Relaxed crystal structures

Ni2Mn3O8 (P-1), relaxed in r2SCAN+U:
{"group": "P-1", "cell": {"a": 4.903, "b": 5.648, "c": 5.353, "alpha": 72.58, "beta": 115.93, "gamma": 90.08}, "sites": [["Ni", "2i", 0.7061, 0.3769, 0.4317], ["Mn", "1d", 0.5, 0, 0], ["Mn", "2i", 0.0209, 0.2499, 0.028], ["O", "2i", 0.4387, 0.1722, 0.224], ["O", "2i", 0.4154, 0.7015, 0.2222], ["O", "2i", 0.9402, 0.928, 0.2207], ["O", "2i", 0.9827, 0.4465, 0.2416]]}

NiMnSnO4 (Imma), relaxed in r2SCAN+U:
{"group": "Imma", "cell": {"a": 6.266, "b": 6.243, "c": 8.678}, "sites": [["Mn", "4a", 0, 0, 0], ["Sn", "4d", 0.25, 0.25, 0.75], ["Ni", "4e", 0, 0.25, 0.3857], ["O", "8h", 0, 0.975, 0.2529], ["O", "8i", 0.2391, 0.25, 0.9853]]}
